Relaxed surfaces of Ca2WO5 (P21/c)

Miller indices refer to the conventional cell with roughly a = 7.4 Å, b = 5.3 Å, c = 11.1 Å, beta = 109.1°. A slab's termination, or an adsorbate's site, needn't be the most stable one. Unless it was free, the lattice is the bulk crystal's, which may come from another functional.

A (21-1) slab (32 Ca, 80 O and 16 W atoms), relaxed in r2SCAN:
128
Lattice="12.2604 0 0 -5.5157 11.0427 0 0 0 26.8527" pbc="T T F"
O -0.692 8.944 7.567
O -1.011 6.065 7.68
O 7.638 0.43 7.837
O 2.106 3.392 7.758
O -0.377 1.747 7.861
O 3.011 7.192 7.896
O -3.293 7.515 8.129
O 2.183 0.58 8.292
O 7.916 3.537 8.307
O 5.869 8.583 8.412
Ca 1.593 9.108 8.383
W -1.451 7.626 8.538
O 5.578 2.051 8.631
Ca 10.393 3.484 8.58
Ca 1.043 5.489 8.586
O 5.332 5.882 8.619
W 1.231 2.133 8.706
W 7.412 1.866 8.885
Ca 7.644 5.798 8.918
W 4.48 7.507 8.921
Ca 4.943 10.936 8.9
Ca -1.172 10.988 8.9
Ca -4.185 9.446 9.041
Ca 4.069 3.834 9.059
O 3.55 9.172 9.428
O 9.31 1.672 9.486
O 0.075 3.624 9.554
O 0.082 7.352 9.67
O -2.387 5.7 9.947
O -2.093 8.943 9.873
O 0.241 0.465 10.012
O 2.641 5.381 10.193
O 0.861 10.324 10.151
O 2.186 2.423 10.305
O 7.071 1.751 10.736
O 4.533 7.173 10.776
O 4.235 0.347 11.094
O 4.606 4.104 11.25
O 7.561 5.771 11.306
O 7.477 9.287 11.382
O 5.032 10.439 11.513
W 0.045 0.003 11.749
W 9.495 5.506 11.692
Ca 3.292 9.011 11.678
W 5.988 0.064 11.78
Ca 9.25 1.458 11.783
Ca 0.47 3.51 11.762
O 9.065 3.739 11.766
W 3.439 5.506 11.862
Ca -0.031 7.359 11.999
Ca 6.687 3.672 12.055
Ca -2.525 9.561 12.068
Ca 3.409 2.09 12.181
Ca 6.382 7.466 12.22
O -0.72 1.635 12.338
O -0.959 5.259 12.283
O 2.24 6.965 12.366
O 1.69 0.424 12.546
O -2.749 7.224 12.46
O 2.206 10.829 12.529
O -0.141 9.611 12.695
O 5.649 1.599 12.834
O 2.491 4.297 12.877
O 4.72 6.019 13.1
O 4.311 8.704 13.753
O 8.897 2.081 14.019
O 6.54 10.426 13.976
O 9.172 5.111 14.158
O 0.596 3.256 14.307
O 6.825 3.893 14.324
O -0.481 7.498 14.393
O 3.006 2.045 14.515
O 6.791 7.757 14.487
Ca 2.648 7.256 14.633
O -2.271 9.464 14.57
Ca 11.137 1.59 14.672
Ca 7.86 0.008 14.797
Ca -0.705 5.162 14.784
Ca -3.199 7.363 14.854
W 5.591 9.217 14.991
Ca 1.816 0.169 15.09
Ca 5.297 2.222 15.069
W 8.559 3.616 15.073
W 2.241 3.677 15.104
O -0.035 10.983 15.087
Ca 5.738 5.712 15.175
W -0.464 9.217 15.16
O 3.999 4.284 15.34
O 1.553 5.436 15.471
O 1.47 8.952 15.547
O 4.424 10.618 15.603
O 10.312 3.333 15.759
O 7.476 1.929 16.117
O 4.498 7.55 16.077
O 0.1 1.257 16.547
O 8.17 4.399 16.702
O 6.39 9.342 16.66
O 2.045 3.215 16.841
O -0.843 9.022 16.906
O -1.137 5.78 16.98
O -3.311 7.371 17.182
O 2.211 0.056 17.299
O 5.236 2.008 17.367
O 5.481 5.55 17.425
Ca 0.955 5.277 17.812
Ca 4.962 10.888 17.794
W 4.551 7.215 17.932
Ca 1.387 8.924 17.935
W 7.135 1.814 17.967
Ca 10.203 3.734 17.952
Ca 4.088 3.786 17.952
W 1.055 1.547 18.147
O 8.968 1.629 18.222
O 3.699 8.841 18.234
Ca 4.153 0.196 18.273
W -1.778 7.096 18.315
Ca -4.273 9.233 18.267
O 3.161 6.139 18.441
O 6.631 0.143 18.546
Ca 7.437 5.614 18.47
O 0.103 3.1 18.561
O 0.063 7.207 18.723
O 2.663 1.933 18.992
O 6.909 3.25 19.016
O 6.019 7.53 18.957
O 0.18 0.288 19.095
O -2.219 8.657 19.172
O -2.537 5.779 19.285

A (001) slab (8 Ca, 20 O and 4 W atoms), relaxed in r2SCAN:
32
Lattice="5.2941 0 0 0 7.4379 0 0 0 24.1427" pbc="T T F"
Ca 0.524 3.677 7.678
O 1.613 1.614 7.849
O 1.734 5.737 7.791
O 4.188 2.297 8.419
Ca 0.17 7.334 8.428
O 4.262 5.043 8.654
W 2.69 1.782 9.374
W 2.612 5.507 9.436
O 3.319 7.404 9.392
O 1.959 3.697 9.492
O 1.035 6.091 10.282
O 1.16 1.392 10.496
Ca 5.171 3.836 10.859
O 3.644 2.106 11.006
O 3.478 5.396 11.194
Ca 4.793 7.433 11.489
Ca 2.146 1.796 12.653
O 0.831 3.832 12.948
O 0.997 7.122 13.137
Ca 2.524 5.392 13.284
O 3.807 0.399 13.647
O 3.682 3.138 13.86
W 5.259 3.722 14.706
O 4.606 5.532 14.65
W 0.043 0.009 14.769
O 0.672 1.824 14.751
O 1.615 4.185 15.488
Ca 2.817 1.895 15.714
O 1.541 6.932 15.724
O 4.26 0.177 16.294
O 4.381 3.492 16.352
Ca 3.171 5.552 16.464

A (11-1) slab (24 Ca, 60 O and 12 W atoms), relaxed in r2SCAN with the first 39 atoms held:
96
Lattice="9.1296 0 0 3.1419 10.6988 0 0 0 28.5647" pbc="T T F"
Ca 9.394 6.478 12.045
Ca 3.199 1.146 12.126
O 0.894 1.321 12.302
O 1.739 4.367 12.337
Ca 6.386 8.496 12.306
O 8.919 8.715 12.305
O 5.594 0.63 12.619
O 6.505 3.658 12.564
O 4.25 9.337 12.635
O 4.225 5.232 12.778
Ca 8.913 3.284 12.946
W 0 0 13.301
W 6.136 5.349 13.301
Ca 3.358 7.415 13.656
O 8.046 5.467 13.824
O 8.021 1.362 13.967
O 5.766 7.041 14.038
O 6.677 10.069 13.983
O 3.352 1.984 14.297
Ca 5.886 2.202 14.296
O 10.532 6.331 14.265
O 11.378 9.378 14.3
Ca 9.072 9.553 14.476
Ca 2.878 4.221 14.557
O 1.132 0.346 14.893
O 5.614 4.466 14.874
O 9.786 3.99 15.228
W 3.03 0.451 15.41
W 9.166 5.8 15.41
O 8.545 7.61 15.592
O 4.927 0.555 15.926
O 3.587 7.134 15.946
Ca 9.259 2.047 16.344
Ca 6.324 7.379 16.263
O 6.954 2.222 16.52
Ca 3.316 9.398 16.523
O 5.849 9.617 16.523
O 7.799 5.269 16.555
O 3.435 4.559 16.782
O 9.416 5.434 7.532
O 3.253 0.302 7.724
O 9.498 2.748 8.412
Ca 9.362 7.536 8.384
O 7.344 8.499 8.517
O 7.042 4.399 8.564
Ca 2.534 2.412 8.821
W 8.823 4.431 8.918
W 6.204 9.865 9.062
O 4.89 8.572 9.254
Ca 6.317 6.484 9.42
O 1.88 4.593 9.617
O 10.045 9.107 9.849
O 1.903 0.45 9.929
O 8.699 6.11 9.9
O 6.375 1.059 10.088
O 4.541 5.28 10.052
Ca 8.852 1.409 10.175
Ca 5.986 3.357 10.419
Ca 3.062 8.694 10.56
O 7.307 10.096 10.63
O 8.474 3.521 10.669
O 3.653 2.986 10.851
W 3.004 4.858 11.027
W 9.265 10.277 11.158
O 2.524 6.725 11.349
O 6.593 6.317 11.703
O 11.142 10.416 11.727
O 10.352 10.205 16.803
O 2.532 1.519 16.86
O 10.289 6.115 17.005
Ca 5.827 4.138 17.115
W 6.207 0.862 17.64
W 3.083 6.221 17.569
Ca 9.446 8.302 17.777
O 5.005 6.345 18.097
O 9.669 2.843 18.321
O 2.569 7.957 18.284
O 5.035 2.254 18.423
O 8.328 10.206 18.436
O 0.604 0.047 18.482
Ca 2.823 3.112 18.455
Ca 6.104 10.545 18.599
Ca 9.007 4.885 18.801
O 7.39 1.173 19.012
O 2.521 5.355 19.102
O 6.668 4.783 19.225
O 8.028 7.065 19.207
O 5.608 8.394 19.493
W 6.298 6.658 19.619
W 9.477 1.483 19.819
Ca 3.482 9.023 19.994
O 2.138 1.603 20.094
Ca 6.455 2.829 20.236
O 8.625 2.899 20.651
O 9.049 0.209 21.034
O 5.988 6.387 21.292

A (100) slab (32 Ca, 80 O and 16 W atoms), relaxed in r2SCAN with the first 52 atoms held:
128
Lattice="10.5882 0 0 0 11.0585 0 0 0 29.0941" pbc="T T F"
O 1.089 1.315 11.988
O 6.383 1.315 11.988
O 1.558 6.844 11.988
O 6.852 6.844 11.988
O 3.889 1.245 12.733
O 9.183 1.245 12.733
O 4.052 6.774 12.733
O 9.346 6.774 12.733
W 0 0 12.778
W 5.294 0 12.778
O 1.242 4.284 12.824
O 6.536 4.284 12.824
W 2.647 5.529 12.778
W 7.941 5.529 12.778
O 1.405 9.814 12.824
O 6.699 9.814 12.824
O 3.736 4.214 13.569
O 9.03 4.214 13.569
O 4.205 9.743 13.569
O 9.499 9.743 13.569
Ca 2.245 2.428 13.862
Ca 7.539 2.428 13.862
Ca 0.402 7.957 13.862
Ca 5.696 7.957 13.862
O 0.671 0.599 14.547
O 5.965 0.599 14.547
O 1.976 6.129 14.547
O 7.27 6.129 14.547
Ca 5.243 4.91 15.188
Ca 10.537 4.91 15.188
Ca 2.698 10.439 15.188
Ca 7.992 10.439 15.188
O 3.68 1.751 15.551
O 8.974 1.751 15.551
O 4.261 7.281 15.551
O 9.555 7.281 15.551
O 0.813 2.902 15.909
O 6.107 2.902 15.909
O 1.834 8.431 15.909
O 7.128 8.431 15.909
W 0 1.204 16.297
W 5.294 1.204 16.297
W 2.647 6.734 16.297
W 7.941 6.734 16.297
O 3.46 5.036 16.685
O 8.754 5.036 16.685
O 4.481 10.565 16.685
O 9.775 10.565 16.685
O 1.614 0.658 17.042
O 6.908 0.658 17.042
O 1.033 6.187 17.042
O 6.327 6.187 17.042
O 2.055 3.431 7.644
O 5.886 8.96 7.644
O 8.764 4.014 7.807
O 9.765 9.544 7.807
Ca 4.868 2.466 8.241
Ca 3.073 7.996 8.241
Ca 0.02 2.569 8.38
Ca 7.921 8.098 8.38
O 4.259 4.829 8.528
O 3.682 10.358 8.528
O 6.015 0.581 8.845
O 1.926 6.111 8.845
O 0.608 0.405 9.086
W 2.561 4.369 9.095
O 7.333 5.934 9.086
W 5.38 9.899 9.095
W 7.941 4.202 9.376
W 0 9.732 9.376
O 6.329 3.455 9.651
O 1.612 8.984 9.651
O 3.41 2.613 9.827
O 4.531 8.143 9.827
O 8.893 2.573 9.919
O 9.636 8.103 9.919
O 0.862 3.975 9.96
O 7.08 9.504 9.96
Ca 2.659 0.618 10.388
Ca 7.783 0.682 10.437
Ca 5.282 6.147 10.388
Ca 0.158 6.211 10.437
O 3.297 4.937 11.04
O 8.737 4.9 10.989
O 9.793 10.429 10.989
O 4.644 10.466 11.04
Ca 4.803 3.099 11.703
Ca 3.139 8.628 11.703
Ca 10.218 3.118 11.751
Ca 8.311 8.647 11.751
Ca 2.494 2.969 17.342
Ca 5.447 8.498 17.342
Ca 7.992 3.003 17.407
Ca 10.537 8.532 17.407
O 9.942 1.788 17.991
O 8.587 7.317 17.991
O 4.501 1.872 18.072
O 3.44 7.401 18.072
Ca 5.035 5.332 18.578
Ca 2.906 10.861 18.578
Ca 10.274 5.457 18.803
Ca 8.255 10.986 18.803
O 6.28 3.433 19.129
O 1.26 3.671 19.124
O 1.661 8.962 19.129
O 6.681 9.2 19.124
O 9.194 3.6 19.605
O 9.335 9.129 19.605
O 1.378 1.027 19.775
O 6.564 6.557 19.775
W 5.247 1.969 19.883
W 2.694 7.498 19.883
W 0.022 2.321 20.015
W 7.92 7.851 20.015
O 4.293 0.389 20.171
O 3.648 5.918 20.171
O 9.524 0.923 20.538
O 6.704 1.128 20.501
O 9.005 6.453 20.538
O 1.237 6.657 20.501
Ca 7.59 4.691 20.616
Ca 0.351 10.221 20.616
O 4.352 3.023 21.009
Ca 2.299 4.325 20.983
O 3.589 8.552 21.009
Ca 5.642 9.854 20.983
O 0.518 3.012 21.586
O 7.423 8.541 21.586

A (10-1) slab (16 Ca, 40 O and 8 W atoms), relaxed in r2SCAN with the first 26 atoms held:
64
Lattice="5.2941 0 0 0 11.1506 0 0 0 28.9889" pbc="T T F"
O 1.242 3.295 11.999
O 4.481 8.303 11.979
O 3.736 2.77 12.533
O 3.68 10.759 12.517
W 2.647 4.289 12.75
W 0 9.864 12.75
O 1.558 5.808 12.967
O 1.614 8.97 12.983
O 0.813 0.276 13.52
O 4.052 5.284 13.5
Ca 3.049 7.379 13.867
Ca 5.243 2.288 14.228
O 1.976 3.638 14.5
O 4.623 9.229 14.489
Ca 2.596 10.579 14.761
Ca 0.402 5.488 15.122
O 3.46 1.441 15.469
O 1.405 7.584 15.489
O 4.261 3.898 16.006
O 4.205 7.059 16.022
W 2.647 3.003 16.239
W 0 8.578 16.239
O 1.033 2.108 16.472
O 1.089 10.097 16.456
O 1.834 4.565 17.01
O 3.889 9.573 16.99
O 4.601 0.449 7.503
O 2.328 6.149 7.736
Ca 2.574 1.308 8.146
Ca 1.059 8.113 8.252
O 1.573 10.269 8.446
O 2.94 3.641 8.8
O 4.519 9.237 9.098
W 5.199 10.985 9.077
W 2.209 5.26 9.274
O 0.495 4.844 9.511
O 0.904 1.437 9.591
O 3.715 0.666 9.992
O 1.854 7.064 10.105
Ca 4.735 2.961 10.395
Ca 2.765 9.237 10.801
O 3.289 5.003 10.951
O 0.685 10.415 11.043
Ca 0.004 6.306 11.453
Ca 2.123 1.131 11.66
Ca 4.77 0.586 17.329
Ca 2.651 6.561 17.536
O 3.332 2.453 17.946
O 0.642 7.865 18.038
Ca 0.117 3.631 18.188
Ca 2.088 9.906 18.594
O 4.501 5.803 18.884
O 1.068 1.051 18.997
O 3.551 0.28 19.398
O 3.142 8.024 19.478
W 4.856 7.608 19.715
W 2.552 1.882 19.912
O 1.872 3.63 19.891
O 0.293 9.227 20.189
O 4.22 2.598 20.543
Ca 3.706 4.755 20.736
Ca 5.221 0.409 20.843
O 4.975 6.718 21.253
O 1.954 1.268 21.485

A (100) slab (48 Ca, 120 O and 24 W atoms), relaxed in r2SCAN with the first 80 atoms held:
192
Lattice="10.5882 0 0 0 11.0585 0 0 0 36.1311" pbc="T T F"
O 3.736 4.214 13.569
O 9.03 4.214 13.569
O 4.205 9.743 13.569
O 9.499 9.743 13.569
Ca 2.245 2.428 13.862
Ca 7.539 2.428 13.862
Ca 0.402 7.957 13.862
Ca 5.696 7.957 13.862
O 0.671 0.599 14.547
O 5.965 0.599 14.547
O 1.976 6.129 14.547
O 7.27 6.129 14.547
Ca 5.243 4.91 15.188
Ca 10.537 4.91 15.188
Ca 2.698 10.439 15.188
Ca 7.992 10.439 15.188
O 3.68 1.751 15.551
O 8.974 1.751 15.551
O 4.261 7.281 15.551
O 9.555 7.281 15.551
O 0.813 2.902 15.909
O 6.107 2.902 15.909
O 1.834 8.431 15.909
O 7.128 8.431 15.909
W 0 1.204 16.297
W 5.294 1.204 16.297
W 2.647 6.734 16.297
W 7.941 6.734 16.297
O 3.46 5.036 16.685
O 8.754 5.036 16.685
O 4.481 10.565 16.685
O 9.775 10.565 16.685
O 1.614 0.658 17.042
O 6.908 0.658 17.042
O 1.033 6.187 17.042
O 6.327 6.187 17.042
Ca 2.596 3.028 17.406
Ca 7.89 3.028 17.406
Ca 0.051 8.557 17.406
Ca 5.345 8.557 17.406
O 4.623 1.809 18.047
O 9.917 1.809 18.047
O 3.318 7.339 18.047
O 8.612 7.339 18.047
Ca 4.892 5.511 18.732
Ca 10.186 5.511 18.732
Ca 3.049 11.04 18.732
Ca 8.343 11.04 18.732
O 1.089 3.724 19.025
O 6.383 3.724 19.025
O 1.558 9.253 19.025
O 6.852 9.253 19.025
W 0 2.409 19.815
W 5.294 2.409 19.815
O 3.889 3.654 19.77
O 9.183 3.654 19.77
W 2.647 7.938 19.815
W 7.941 7.938 19.815
O 4.052 9.183 19.77
O 9.346 9.183 19.77
O 1.405 1.164 19.861
O 6.699 1.164 19.861
O 1.242 6.693 19.861
O 6.536 6.693 19.861
O 4.205 1.094 20.606
O 9.499 1.094 20.606
O 3.736 6.623 20.606
O 9.03 6.623 20.606
Ca 2.245 4.836 20.899
Ca 7.539 4.836 20.899
Ca 0.402 10.366 20.899
Ca 5.696 10.366 20.899
O 0.671 3.008 21.584
O 5.965 3.008 21.584
O 1.976 8.538 21.584
O 7.27 8.538 21.584
Ca 2.698 1.79 22.225
Ca 7.992 1.79 22.225
Ca 5.243 7.319 22.225
Ca 10.537 7.319 22.225
O 1.973 3.474 7.569
O 5.968 9.004 7.569
O 8.783 4.052 7.841
O 9.746 9.581 7.841
Ca 4.906 2.488 8.237
Ca 3.035 8.017 8.237
Ca 10.573 2.563 8.39
Ca 7.956 8.092 8.39
O 4.241 4.8 8.485
O 3.7 10.329 8.485
O 6.015 0.588 8.835
O 1.926 6.117 8.835
W 2.53 4.356 9.021
W 5.411 9.885 9.021
O 0.627 0.424 9.097
O 7.314 5.953 9.097
W 7.955 4.234 9.407
W 10.574 9.764 9.407
O 6.339 3.473 9.653
O 1.602 9.003 9.653
O 3.375 2.623 9.773
O 4.566 8.152 9.773
O 8.88 2.585 9.945
O 9.649 8.114 9.945
O 0.876 3.972 9.954
O 7.065 9.502 9.954
Ca 2.626 0.624 10.397
Ca 5.315 6.153 10.397
Ca 7.73 0.72 10.48
Ca 0.211 6.249 10.48
O 3.29 4.958 11.009
O 8.799 4.956 10.973
O 4.651 10.487 11.009
O 9.73 10.485 10.973
Ca 4.785 3.097 11.683
Ca 3.156 8.627 11.683
Ca 10.213 3.151 11.752
Ca 8.316 8.68 11.752
O 1.056 1.351 11.974
O 6.329 1.419 12.046
O 1.612 6.948 12.046
O 6.885 6.88 11.974
O 6.571 4.309 12.6
O 1.37 9.838 12.6
O 3.818 1.247 12.734
O 9.143 1.243 12.744
W 2.69 5.52 12.707
O 4.124 6.776 12.734
O 9.386 6.772 12.744
W 5.251 11.049 12.707
W 10.568 0.039 12.795
O 1.235 4.328 12.846
W 7.962 5.569 12.795
O 6.707 9.858 12.846
O 8.86 4.048 22.576
O 3.651 4.186 22.614
O 9.669 9.578 22.576
O 4.29 9.715 22.614
O 0.718 5.296 22.909
O 6.104 5.314 22.947
O 1.837 10.843 22.947
O 7.224 10.826 22.909
W 5.268 3.638 23.323
W 2.673 9.167 23.323
W 10.482 3.577 23.392
W 8.047 9.107 23.392
O 9.728 1.839 23.723
O 4.512 1.904 23.713
O 3.43 7.433 23.713
O 8.801 7.368 23.723
O 1.585 3.003 23.993
O 6.356 8.532 23.993
O 6.778 3.204 24.362
Ca 2.418 5.376 24.357
O 1.164 8.734 24.362
Ca 5.523 10.905 24.357
Ca 7.929 5.391 24.475
Ca 0.012 10.921 24.475
O 9.893 4.159 25.057
O 4.404 4.318 25.103
O 8.636 9.688 25.057
O 3.538 9.847 25.103
Ca 2.895 2.214 25.56
Ca 5.046 7.744 25.56
Ca 8.217 2.334 25.947
Ca 10.313 7.863 25.947
O 1.681 0.307 26.168
O 6.702 0.521 26.194
O 6.26 5.836 26.168
O 1.239 6.05 26.194
O 9.327 0.446 26.716
O 9.202 5.975 26.716
O 1.367 3.419 26.794
O 6.574 8.948 26.794
W 5.225 4.35 26.883
W 2.716 9.879 26.883
W 0.033 4.717 27.12
W 7.908 10.246 27.12
O 4.287 2.754 27.16
O 3.655 8.284 27.16
O 6.679 3.518 27.537
O 1.262 9.047 27.537
O 9.544 3.308 27.638
O 8.985 8.837 27.638
Ca 0.387 1.545 27.664
Ca 7.554 7.075 27.664
Ca 5.601 1.18 28.023
O 4.335 5.372 28.037
Ca 2.34 6.709 28.023
O 3.606 10.901 28.037
O 0.575 5.378 28.681
O 7.366 10.907 28.681

A (10-1) slab (24 Ca, 60 O and 12 W atoms), relaxed in r2SCAN with the first 42 atoms held:
96
Lattice="5.2941 0 0 0 11.1506 0 0 0 35.9678" pbc="T T F"
O 0.813 0.276 13.52
O 4.052 5.284 13.5
Ca 3.049 7.379 13.867
Ca 5.243 2.288 14.228
O 1.976 3.638 14.5
O 4.623 9.229 14.489
Ca 2.596 10.579 14.761
Ca 0.402 5.488 15.122
O 3.46 1.441 15.469
O 1.405 7.584 15.489
O 4.261 3.898 16.006
O 4.205 7.059 16.022
W 2.647 3.003 16.239
W 0 8.578 16.239
O 1.033 2.108 16.472
O 1.089 10.097 16.456
O 1.834 4.565 17.01
O 3.889 9.573 16.99
Ca 4.892 0.518 17.356
Ca 2.698 6.577 17.717
O 3.318 2.368 17.978
O 0.671 7.927 17.989
Ca 0.051 3.717 18.25
Ca 2.245 9.777 18.612
O 1.242 0.722 18.978
O 4.481 5.73 18.958
O 3.736 0.198 19.512
O 3.68 8.187 19.495
W 2.647 1.717 19.729
W 0 7.292 19.729
O 1.558 3.236 19.945
O 1.614 6.397 19.962
O 4.052 2.711 20.479
O 0.813 8.854 20.499
Ca 3.049 4.807 20.845
Ca 5.243 10.867 21.207
O 1.976 1.066 21.479
O 4.623 6.657 21.468
Ca 2.596 8.007 21.74
Ca 0.402 2.916 22.101
O 3.46 10.019 22.448
O 1.405 5.011 22.468
O 4.531 0.465 7.473
O 2.312 6.167 7.75
Ca 2.517 1.326 8.137
Ca 1.022 8.117 8.276
O 1.503 10.292 8.377
O 2.897 3.645 8.811
W 5.143 10.992 9.032
O 4.469 9.245 9.094
W 2.171 5.271 9.281
O 0.452 4.863 9.482
O 0.852 1.42 9.593
O 3.672 0.665 9.973
O 1.819 7.061 10.127
Ca 4.691 2.973 10.372
Ca 2.777 9.19 10.845
O 3.255 5.015 10.962
O 0.689 10.36 11.014
Ca 5.283 6.256 11.513
Ca 2.11 1.129 11.652
O 1.18 3.376 11.93
O 4.442 8.237 12.05
O 3.678 2.741 12.502
O 3.672 10.746 12.521
W 2.616 4.291 12.747
W 0.027 9.855 12.706
O 1.632 8.947 13.029
O 1.541 5.813 13.051
O 4.279 1.348 22.939
O 4.188 4.482 22.917
W 5.263 6.004 23.221
W 2.674 0.44 23.262
O 1.025 10.699 23.447
O 1.031 7.554 23.466
O 1.795 2.058 23.918
O 3.827 6.919 24.038
Ca 4.757 9.166 24.316
Ca 2.636 4.039 24.455
O 0.608 5.28 25.006
O 3.336 11.085 24.953
Ca 0.13 1.105 25.123
Ca 2.044 7.321 25.596
O 4.466 3.234 25.841
O 1.025 9.63 25.995
O 3.499 8.875 26.375
O 3.099 5.432 26.486
W 4.818 5.024 26.687
O 1.822 1.05 26.874
W 2.496 10.453 26.936
O 0.25 6.65 27.157
O 4.15 0.003 27.591
Ca 3.669 2.178 27.692
Ca 5.164 8.969 27.831
O 4.959 4.128 28.218
O 1.884 9.83 28.495

A (11-1) slab (40 Ca, 100 O and 20 W atoms), relaxed in r2SCAN with the first 60 atoms held:
160
Lattice="9.1296 0 0 3.1419 10.6988 0 0 0 37.0003" pbc="T T F"
Ca 9.072 9.553 14.476
Ca 2.878 4.221 14.557
O 1.132 0.346 14.893
O 5.614 4.466 14.874
O 9.786 3.99 15.228
W 3.03 0.451 15.41
W 9.166 5.8 15.41
O 8.545 7.61 15.592
O 4.927 0.555 15.926
O 3.587 7.134 15.946
Ca 9.259 2.047 16.344
Ca 6.324 7.379 16.263
O 6.954 2.222 16.52
Ca 3.316 9.398 16.523
O 5.849 9.617 16.523
O 7.799 5.269 16.555
O 2.524 1.532 16.837
O 3.435 4.559 16.782
O 10.31 10.238 16.853
O 10.285 6.133 16.995
Ca 5.844 4.185 17.164
W 6.06 0.902 17.519
W 3.066 6.251 17.519
Ca 9.418 8.316 17.873
O 4.976 6.369 18.042
O 0.466 0.271 18.201
O 4.951 2.263 18.185
O 2.696 7.943 18.256
O 9.412 2.885 18.515
Ca 2.816 3.104 18.514
O 7.462 7.233 18.482
O 8.308 10.28 18.518
Ca 6.002 10.455 18.694
Ca 8.937 5.123 18.775
O 7.192 1.248 19.111
O 2.544 5.368 19.092
O 6.716 4.892 19.446
W 9.09 1.352 19.628
W 6.096 6.702 19.628
O 5.476 8.512 19.81
O 1.857 1.457 20.144
O 9.647 8.036 20.163
Ca 3.254 8.281 20.481
Ca 6.189 2.949 20.561
O 3.884 3.124 20.738
Ca 9.376 10.3 20.741
O 11.909 10.518 20.741
O 4.729 6.17 20.773
O 9.495 5.461 21
O 4.098 0.441 21.07
O 8.584 2.433 21.055
O 7.215 7.035 21.213
Ca 2.774 5.087 21.382
W 2.99 1.803 21.737
W 9.126 7.152 21.737
Ca 6.348 9.218 22.091
O 11.036 7.27 22.26
O 6.525 1.173 22.418
O 1.882 3.165 22.403
O 8.756 8.844 22.473
O 9.353 5.423 7.512
O 3.237 0.271 7.718
O 9.448 2.726 8.393
Ca 9.361 7.518 8.402
O 7.345 8.485 8.549
O 6.99 4.381 8.56
Ca 2.504 2.359 8.748
W 8.769 4.407 8.89
W 6.188 9.846 9.068
O 4.858 8.578 9.193
Ca 6.3 6.491 9.44
O 1.858 4.564 9.532
O 1.895 0.458 9.931
O 8.679 6.074 9.897
O 10.073 9.08 9.864
O 6.368 1.036 10.064
O 4.536 5.257 10.054
Ca 8.843 1.392 10.185
Ca 5.976 3.326 10.426
Ca 3.097 8.682 10.599
O 7.296 10.1 10.631
O 8.453 3.511 10.658
O 3.646 2.955 10.763
W 2.956 4.822 10.936
W 9.265 10.259 11.14
O 2.501 6.66 11.309
O 6.558 6.323 11.716
O 11.139 10.425 11.744
Ca 9.376 6.455 12.045
Ca 3.143 1.161 12.059
O 0.874 1.359 12.345
O 1.807 4.27 12.307
O 8.871 8.694 12.276
Ca 6.491 8.479 12.477
O 4.259 9.31 12.539
O 5.627 0.588 12.608
O 6.51 3.651 12.603
O 4.217 5.216 12.767
Ca 8.885 3.351 12.936
W 9.125 0.027 13.332
W 6.008 5.35 13.263
Ca 3.378 7.366 13.675
O 8.059 5.501 13.811
O 7.993 1.342 14.001
O 6.714 10.057 13.995
O 5.756 7.053 14.088
O 3.357 1.973 14.27
Ca 5.863 2.211 14.309
O 10.568 6.312 14.254
O 11.403 9.348 14.293
O 2.088 0.46 22.737
O 6.339 3.815 22.723
Ca 8.863 4 22.749
O 4.369 8.18 22.723
Ca 8.929 0.671 22.908
Ca 5.859 6.033 22.978
O 4.118 2.138 23.321
O 8.57 6.277 23.318
O 3.6 5.803 23.671
W 6.117 2.261 23.857
W 3.034 7.616 23.901
O 11.506 9.468 24.095
O 7.928 2.345 24.362
O 6.646 8.983 24.472
Ca 9.193 9.181 24.594
Ca 3.076 3.807 24.682
O 5.686 0.692 24.943
O 9.859 4.032 24.944
Ca 3.231 0.531 24.957
O 10.727 7.192 25.054
O 6.426 6.397 25.199
O 1.11 1.366 25.289
O 5.531 3.301 25.29
O 4.149 7.91 25.444
Ca 8.816 5.973 25.573
W 9.223 2.69 26.136
W 6.115 8.038 26.069
Ca 3.278 10.111 26.197
O 7.974 8.14 26.617
O 3.503 4.616 26.697
Ca 5.809 4.909 26.84
O 5.531 9.746 26.758
O 8.169 1.339 26.871
O 3.6 1.844 26.938
O 8.04 4.088 26.898
Ca 5.94 1.626 27.032
Ca 2.887 6.672 27.274
O 1.257 3.008 27.499
O 5.482 7.126 27.544
O 9.672 6.613 27.691
O 11.064 8.886 27.733
O 8.597 10.198 27.968
W 9.334 8.483 28.109
W 3.359 3.318 28.238
Ca 3.312 0.157 28.448
O 5.147 3.434 28.504
Ca 9.462 4.678 28.714
O 2.529 4.767 29.053
O 2.919 2.064 29.473
O 9.052 8.212 29.785
